Relaxed structures: Ta3S5

In Ta3S5, one S atom in 20 (site 7 of 10) was replaced by Cl or As. All runs used one cell of 32 atoms, in which the atoms and the lattice relaxed.

Ta3S5 (P1), relaxed in PBEsol (our DFT code):
32
Lattice="3.8376 6.7643 0.0058 2.8768 -3.9944 -7.21 -4.7653 2.7683 -7.2049" pbc="T T T"
S -0.924 0.967 -13.737
S 2.913 4.978 -12.248
Ta -1.899 0.344 -11.527
S -0.92 2.497 -10.863
S -0.007 5.677 -10.914
Ta 1.02 1.128 -10.122
S 1.965 3.316 -9.451
S -0.79 -0.222 -9.346
Ta 2.905 -1.228 -8.802
Ta 1.003 5.535 -8.797
Ta -1.855 1.929 -8.669
Ta 3.885 1.93 -8.669
S -0.945 4.141 -8.017
S 4.795 4.142 -8.016
S 1.906 0.664 -7.816
S 0.003 7.428 -7.811
Ta 2.863 -3.976 -7.208
Ta 0.961 2.787 -7.202
S -0.934 1.408 -6.47
S 4.806 1.409 -6.47
S 1.939 4.962 -6.527
Ta -1.896 3.565 -5.822
Ta 3.844 3.565 -5.821
S 0.981 -1.041 -5.097
S -0.921 5.722 -5.091
S 1.938 2.209 -5.044
Ta 0.964 4.339 -4.316
S -0.981 2.907 -3.71
S 1.943 6.492 -3.653
Ta 3.883 5.123 -2.912
S 0.99 0.547 -2.246
S 2.073 3.773 -2.136

Ta3S5 (P1), relaxed in SOGGA (VASP):
32
Lattice="3.8204 6.7295 0.0076 2.8638 -3.9757 -7.1775 -4.7434 2.7519 -7.1705" pbc="T T T"
S -0.919 0.972 -13.671
S 2.898 4.938 -12.185
Ta -1.889 0.337 -11.47
S -0.01 5.629 -10.868
S -0.914 2.489 -10.815
Ta 1.02 1.118 -10.075
S 1.96 3.302 -9.414
S -0.774 -0.235 -9.296
Ta 2.89 -1.218 -8.765
Ta 0.997 5.511 -8.757
Ta -1.846 1.912 -8.627
Ta 3.868 1.913 -8.627
S -0.949 4.126 -7.986
S 4.765 4.127 -7.986
S 1.891 0.656 -7.764
S -0.003 7.385 -7.757
Ta 2.848 -3.951 -7.176
Ta 0.955 2.777 -7.168
S 1.931 4.949 -6.493
S -0.93 1.389 -6.434
S 4.784 1.39 -6.433
Ta -1.89 3.545 -5.796
Ta 3.824 3.546 -5.796
S 0.979 -1.028 -5.08
S -0.914 5.701 -5.072
S 1.928 2.185 -5.015
Ta 0.961 4.313 -4.293
S -0.981 2.876 -3.698
S 1.936 6.465 -3.638
Ta 3.871 5.095 -2.897
S 0.989 0.549 -2.244
S 2.076 3.742 -2.119

Ta3S5 (P1), relaxed in HSE06 (our DFT code):
32
Lattice="3.8571 6.8457 -0.0226 2.8915 -4.0123 -7.2461 -4.7859 2.8299 -7.2667" pbc="T T T"
S -0.928 1.012 -13.843
S 2.937 5.119 -12.376
Ta -1.909 0.395 -11.612
S 0.003 5.811 -11.004
S -0.926 2.542 -10.938
Ta 1.018 1.181 -10.195
S 1.967 3.383 -9.517
S -0.814 -0.172 -9.42
Ta 2.926 -1.21 -8.862
Ta 1.016 5.634 -8.884
Ta -1.864 1.994 -8.742
Ta 3.903 1.995 -8.743
S -0.931 4.21 -8.079
S 4.836 4.212 -8.08
S 1.928 0.708 -7.901
S 0.018 7.552 -7.922
Ta 0.973 2.846 -7.268
Ta 2.883 -3.997 -7.246
S 1.947 5.026 -6.598
S -0.933 1.484 -6.541
S 4.834 1.486 -6.542
Ta -1.897 3.632 -5.874
Ta 3.871 3.634 -5.875
S 0.982 -1.061 -5.106
S 1.955 2.287 -5.109
S -0.928 5.783 -5.128
Ta 0.967 4.409 -4.367
S -0.979 2.979 -3.737
S 1.95 6.556 -3.693
Ta 3.893 5.195 -2.95
S 0.985 0.551 -2.25
S 2.061 3.842 -2.175

Cl substituting for S (site 7 of 10) in Ta3S5 (P1), 1 in 20, relaxed in r2SCAN (our DFT code):
32
Lattice="3.8604 6.9001 -0.0363 2.9002 -4.0331 -7.2539 -4.8175 2.8824 -7.3024" pbc="T T T"
S -0.937 1.043 -13.891
S 2.913 5.202 -12.43
Ta -1.94 0.437 -11.663
S -0.94 2.59 -10.986
S -0.029 5.935 -11.013
Ta 1.001 1.228 -10.231
S 1.963 3.431 -9.556
S -0.841 -0.129 -9.463
Ta 2.924 -1.262 -8.859
Ta 1.026 5.638 -8.886
Ta -1.885 2.049 -8.78
Ta 3.895 2.039 -8.807
S 4.833 4.23 -8.088
S -0.945 4.261 -8.109
S 1.933 0.729 -7.954
S -0.006 7.638 -8.009
Ta 0.974 2.886 -7.302
S -0.945 1.518 -6.576
S 1.944 5.079 -6.622
Cl 4.831 1.468 -6.534
Ta -1.909 3.671 -5.902
Ta 3.866 3.71 -5.874
S -0.943 5.835 -5.168
S 0.973 -1.053 -5.123
S 1.955 2.333 -5.128
Ta 0.962 4.467 -4.39
S -0.99 3.039 -3.738
S 1.932 6.642 -3.734
Ta 3.864 5.277 -2.974
S 0.998 0.566 -2.253
S 2.045 3.894 -2.187
Ta 0.022 0.025 -0.012

Cl substituting for S (site 7 of 10) in Ta3S5 (P1), 1 in 20, relaxed in PBEsol (our DFT code):
32
Lattice="3.8266 6.7904 -0.012 2.8719 -3.9926 -7.1847 -4.7742 2.8106 -7.2104" pbc="T T T"
S -0.931 1.004 -13.723
S 2.883 5.04 -12.253
Ta -1.921 0.38 -11.518
S -0.93 2.536 -10.862
S -0.046 5.766 -10.89
Ta 1.004 1.168 -10.109
S 1.953 3.359 -9.454
S -0.798 -0.184 -9.342
Ta 2.893 -1.242 -8.775
Ta 1.008 5.553 -8.786
Ta -1.868 1.97 -8.67
Ta 3.86 1.965 -8.694
S -0.954 4.183 -8.02
S 4.771 4.16 -8.003
S 1.895 0.689 -7.822
S -0.022 7.485 -7.848
Ta 2.881 -3.962 -7.192
Ta 0.96 2.824 -7.208
S -0.937 1.438 -6.477
S 1.928 5.005 -6.525
Cl 4.782 1.408 -6.447
Ta -1.899 3.592 -5.828
Ta 3.826 3.629 -5.804
S 0.971 -1.025 -5.084
S -0.928 5.754 -5.106
S 1.932 2.244 -5.046
Ta 0.956 4.374 -4.317
S -0.992 2.943 -3.706
S 1.921 6.549 -3.68
Ta 3.843 5.177 -2.917
S 0.999 0.561 -2.239
S 2.061 3.8 -2.14

Cl substituting for S (site 7 of 10) in Ta3S5 (P1), 1 in 20, relaxed in SOGGA (VASP):
32
Lattice="3.8109 6.7538 -0.0088 2.8588 -3.9737 -7.1532 -4.7533 2.7915 -7.1759" pbc="T T T"
S -0.927 1.006 -13.657
S 2.87 4.996 -12.19
Ta -1.913 0.369 -11.46
S -0.925 2.526 -10.814
S -0.05 5.712 -10.844
Ta 1.005 1.156 -10.061
S 1.948 3.343 -9.417
S -0.781 -0.2 -9.292
Ta 2.878 -1.229 -8.739
Ta 3.843 1.945 -8.652
Ta 1.001 5.53 -8.748
Ta -1.86 1.949 -8.628
S 4.742 4.145 -7.974
S -0.958 4.165 -7.989
S 1.88 0.678 -7.77
S -0.028 7.438 -7.791
Ta 2.864 -3.937 -7.161
Ta 0.953 2.812 -7.174
S 1.921 4.99 -6.491
S -0.932 1.416 -6.44
Cl 4.762 1.39 -6.413
Ta -1.893 3.571 -5.803
Ta 3.809 3.608 -5.78
S 0.97 -1.012 -5.067
S -0.921 5.73 -5.086
S 1.923 2.219 -5.017
Ta 0.954 4.346 -4.291
S -0.992 2.909 -3.694
S 1.916 6.52 -3.663
Ta 3.833 5.145 -2.9
S 0.998 0.563 -2.237
S 2.066 3.765 -2.121

As substituting for S (site 7 of 10) in Ta3S5 (P1), 1 in 20, relaxed in r2SCAN (our DFT code):
32
Lattice="3.8911 6.8774 0.0018 2.9018 -4.0483 -7.3073 -4.8221 2.8135 -7.3126" pbc="T T T"
S -0.945 0.984 -13.94
S 2.973 5.123 -12.437
Ta -1.924 0.375 -11.697
S 0.012 5.821 -11.073
S -0.937 2.517 -11.007
Ta 1.021 1.162 -10.276
S 1.974 3.374 -9.574
S -0.851 -0.184 -9.492
Ta 2.919 -1.247 -8.92
Ta 1.003 5.626 -8.933
Ta -1.88 1.988 -8.797
Ta 3.913 1.97 -8.786
S -0.935 4.2 -8.125
S 4.894 4.171 -8.099
S 1.927 0.689 -7.973
S 0.032 7.559 -7.966
Ta -4.8 2.815 -7.307
Ta 0.978 2.836 -7.316
S -0.944 1.484 -6.59
S 1.953 5.028 -6.643
As 4.877 1.335 -6.49
Ta -1.908 3.645 -5.903
Ta 3.883 3.641 -5.886
S -0.941 5.799 -5.154
S 0.985 -1.074 -5.144
S 1.955 2.298 -5.138
Ta 0.967 4.425 -4.4
S -0.982 2.991 -3.755
S 1.971 6.561 -3.69
Ta 3.94 5.214 -2.955
S 0.992 0.546 -2.267
S 2.05 3.865 -2.199

As substituting for S (site 7 of 10) in Ta3S5 (P1), 1 in 20, relaxed in PBEsol (our DFT code):
32
Lattice="3.8452 6.7693 0.0231 2.8711 -4.0092 -7.2298 -4.7761 2.7529 -7.2185" pbc="T T T"
S -0.935 0.964 -13.765
S 2.925 4.973 -12.254
Ta -1.905 0.332 -11.552
S -0.927 2.479 -10.886
S -0.007 5.666 -10.943
Ta 1.015 1.114 -10.15
S 1.961 3.307 -9.469
S -0.812 -0.227 -9.368
Ta 2.885 -1.239 -8.824
Ta 0.984 5.532 -8.821
Ta -1.866 1.923 -8.683
Ta 3.866 1.899 -8.67
S -0.949 4.128 -8.032
S 4.818 4.092 -8.003
S 1.886 0.648 -7.833
S 0.003 7.416 -7.809
Ta -4.76 2.764 -7.211
Ta 0.958 2.778 -7.221
S -0.943 1.41 -6.487
S 1.929 4.959 -6.543
As 4.817 1.24 -6.375
Ta -1.898 3.576 -5.827
Ta 3.831 3.57 -5.808
S 0.979 -1.041 -5.106
S 1.925 2.212 -5.053
S -0.932 5.731 -5.098
Ta 0.956 4.338 -4.328
S -0.988 2.904 -3.719
S 1.948 6.479 -3.639
Ta 3.902 5.122 -2.903
S 0.99 0.545 -2.257
S 2.059 3.778 -2.15

As substituting for S (site 7 of 10) in Ta3S5 (P1), 1 in 20, relaxed in SOGGA (VASP):
32
Lattice="3.8264 6.7337 0.025 2.8578 -3.9907 -7.1955 -4.7542 2.737 -7.1826" pbc="T T T"
Ta -1.883 -1.237 -14.372
S -0.929 0.97 -13.696
S 2.908 4.93 -12.188
Ta -1.894 0.326 -11.494
S -0.011 5.619 -10.894
S -0.92 2.473 -10.837
Ta 1.015 1.104 -10.101
S 1.955 3.293 -9.433
S -0.795 -0.24 -9.316
Ta 2.87 -1.229 -8.784
Ta 0.977 5.507 -8.778
Ta -1.858 1.905 -8.639
Ta 3.846 1.882 -8.627
S -0.955 4.112 -7.999
S 4.785 4.076 -7.971
S 1.87 0.639 -7.778
S -0.005 7.372 -7.752
Ta 0.952 2.767 -7.186
S 1.92 4.946 -6.506
S -0.939 1.391 -6.448
As 4.792 1.214 -6.334
Ta 3.81 3.549 -5.782
Ta -1.893 3.557 -5.799
S 0.976 -1.027 -5.089
S -0.926 5.711 -5.079
S 1.914 2.187 -5.022
Ta 0.951 4.312 -4.301
S -0.988 2.872 -3.705
S 1.94 6.453 -3.624
Ta 3.888 5.095 -2.887
S 0.99 0.548 -2.255
S 2.062 3.747 -2.131

As substituting for S (site 7 of 10) in Ta3S5 (P1), 1 in 20, relaxed in HSE06 (our DFT code):
32
Lattice="3.8729 6.8466 0.0007 2.8909 -4.0304 -7.2745 -4.7957 2.8 -7.2759" pbc="T T T"
S -0.935 0.989 -13.874
S 2.966 5.093 -12.377
Ta -1.907 0.367 -11.64
S -0.926 2.504 -10.957
S 0.013 5.782 -11.03
Ta 1.027 1.151 -10.226
S 1.97 3.362 -9.535
S -0.833 -0.188 -9.444
Ta 2.905 -1.222 -8.89
Ta 1 5.616 -8.902
Ta -1.873 1.977 -8.756
Ta 3.895 1.954 -8.743
S -0.929 4.185 -8.093
S 4.871 4.155 -8.068
S 1.913 0.685 -7.919
S 0.032 7.525 -7.91
Ta -4.774 2.808 -7.272
Ta 0.979 2.827 -7.284
S -0.936 1.477 -6.558
S 1.946 5.012 -6.61
As 4.86 1.315 -6.454
Ta -1.898 3.632 -5.877
Ta 3.865 3.626 -5.861
S 0.982 -1.065 -5.118
S 1.95 2.281 -5.112
S -0.932 5.778 -5.129
Ta 0.967 4.399 -4.379
S -0.98 2.967 -3.748
S 1.964 6.527 -3.669
Ta 3.928 5.183 -2.936
S 0.986 0.548 -2.263
S 2.053 3.838 -2.184
